Relaxed crystal structures

ScMn8Ge4 (P6/mmm), relaxed in r2SCAN:
{"group": "P6/mmm", "cell": {"a": 5.095, "c": 8.238}, "sites": [["Sc", "1a", 0, 0, 0], ["Mn", "6i", 0.5, 0, 0.2444], ["Ge", "2c", "1/3", "2/3", 0], ["Ge", "2d", "1/3", "2/3", 0.5], ["Mn", "2e", 0, 0, 0.353]]}

LiMn6Zn2Ge4 (Amm2), relaxed in r2SCAN:
{"group": "Amm2", "cell": {"a": 8.43, "b": 9.041, "c": 5.175}, "sites": [["Li", "2a", 0, 0, 0], ["Mn", "4c", 0.2433, 0, 0.4989], ["Mn", "8f", 0.2471, 0.2477, 0.7355], ["Zn", "4e", 0.5, 0.1633, 0.4855], ["Ge", "4c", 0.343, 0, 0.0184], ["Ge", "4d", 0, 0.1667, 0.4763]]}

LiMn6Ga2Ge4 (Amm2), relaxed in r2SCAN:
{"group": "Amm2", "cell": {"a": 8.349, "b": 9.028, "c": 5.2}, "sites": [["Li", "2a", 0, 0, 0], ["Mn", "4c", 0.2464, 0, 0.4858], ["Mn", "8f", 0.2487, 0.2482, 0.7269], ["Ga", "4e", 0.5, 0.1596, 0.4667], ["Ge", "4c", 0.3374, 0, 0.0064], ["Ge", "4d", 0, 0.1653, 0.4812]]}

ScMn6Zn2Ge4 (P6/mmm), relaxed in r2SCAN:
{"group": "P6/mmm", "cell": {"a": 5.141, "c": 8.353}, "sites": [["Sc", "1a", 0, 0, 0], ["Mn", "6i", 0.5, 0, 0.2418], ["Ge", "2c", "1/3", "2/3", 0], ["Zn", "2d", "1/3", "2/3", 0.5], ["Ge", "2e", 0, 0, 0.3395]]}

NaMn6Ge6 (P6/mmm), relaxed in r2SCAN:
{"group": "P6/mmm", "cell": {"a": 5.211, "c": 8.114}, "sites": [["Na", "1a", 0, 0, 0], ["Mn", "6i", 0.5, 0, 0.251], ["Ge", "2c", "1/3", "2/3", 0], ["Ge", "2d", "1/3", "2/3", 0.5], ["Ge", "2e", 0, 0, 0.3428]]}

LiMn6Ga2Ge4 (P6/mmm), relaxed in PBE:
{"group": "P6/mmm", "cell": {"a": 5.112, "c": 8.258}, "sites": [["Li", "1a", 0, 0, 0], ["Mn", "6i", 0.5, 0, 0.2445], ["Ge", "2c", "1/3", "2/3", 0], ["Ga", "2d", "1/3", "2/3", 0.5], ["Ge", "2e", 0, 0, 0.3147]]}

ScMn8Ge4 (P6/mmm), relaxed in r2SCAN:
{"group": "P6/mmm", "cell": {"a": 5.07, "c": 8.559}, "sites": [["Sc", "1a", 0, 0, 0], ["Mn", "6i", 0.5, 0, 0.2405], ["Ge", "2c", "1/3", "2/3", 0], ["Mn", "2d", "1/3", "2/3", 0.5], ["Ge", "2e", 0, 0, 0.3287]]}

ScMn6Fe2Ge4 (Cmmm), relaxed in r2SCAN:
{"group": "Cmmm", "cell": {"a": 5.325, "b": 8.636, "c": 8.574}, "sites": [["Sc", "2a", 0, 0, 0], ["Mn", "4l", 0, 0.5, 0.3325], ["Mn", "8m", 0.25, 0.25, 0.2323], ["Fe", "4j", 0, 0.2367, 0.5], ["Ge", "4i", 0, 0.3497, 0], ["Ge", "4k", 0, 0, 0.3264]]}

ScV2Mn6Ge4 (P6/mmm), relaxed in r2SCAN:
{"group": "P6/mmm", "cell": {"a": 5.063, "c": 8.323}, "sites": [["Sc", "1a", 0, 0, 0], ["Mn", "6i", 0.5, 0, 0.2457], ["Ge", "2c", "1/3", "2/3", 0], ["V", "2d", "1/3", "2/3", 0.5], ["Ge", "2e", 0, 0, 0.3372]]}

Mn3Ni6Ge4 (P6/mmm), relaxed in r2SCAN:
{"group": "P6/mmm", "cell": {"a": 4.958, "c": 8.044}, "sites": [["Mn", "1a", 0, 0, 0], ["Ni", "6i", 0.5, 0, 0.2579], ["Mn", "2c", "1/3", "2/3", 0], ["Ge", "2d", "1/3", "2/3", 0.5], ["Ge", "2e", 0, 0, 0.3303]]}

Mn3Cu6Ge4 (P6/mmm), relaxed in r2SCAN:
{"group": "P6/mmm", "cell": {"a": 5.05, "c": 8.443}, "sites": [["Mn", "1a", 0, 0, 0], ["Cu", "6i", 0.5, 0, 0.2537], ["Mn", "2c", "1/3", "2/3", 0], ["Ge", "2d", "1/3", "2/3", 0.5], ["Ge", "2e", 0, 0, 0.3288]]}

MnNi6Ge4Si2 (P6/mmm), relaxed in PBE:
{"group": "P6/mmm", "cell": {"a": 5.027, "c": 7.66}, "sites": [["Mn", "1a", 0, 0, 0], ["Ni", "6i", 0.5, 0, 0.2585], ["Ge", "2c", "1/3", "2/3", 0], ["Si", "2d", "1/3", "2/3", 0.5], ["Ge", "2e", 0, 0, 0.335]]}

MnNi6In2Ge4 (P6/mmm), relaxed in PBE:
{"group": "P6/mmm", "cell": {"a": 5.092, "c": 8.307}, "sites": [["Mn", "1a", 0, 0, 0], ["Ni", "6i", 0.5, 0, 0.2292], ["Ge", "2c", "1/3", "2/3", 0], ["In", "2d", "1/3", "2/3", 0.5], ["Ge", "2e", 0, 0, 0.3104]]}

MnNi6Ge4Si2 (P6/mmm), relaxed in r2SCAN:
{"group": "P6/mmm", "cell": {"a": 4.983, "c": 7.597}, "sites": [["Mn", "1a", 0, 0, 0], ["Ni", "6i", 0.5, 0, 0.2585], ["Ge", "2c", "1/3", "2/3", 0], ["Si", "2d", "1/3", "2/3", 0.5], ["Ge", "2e", 0, 0, 0.3362]]}
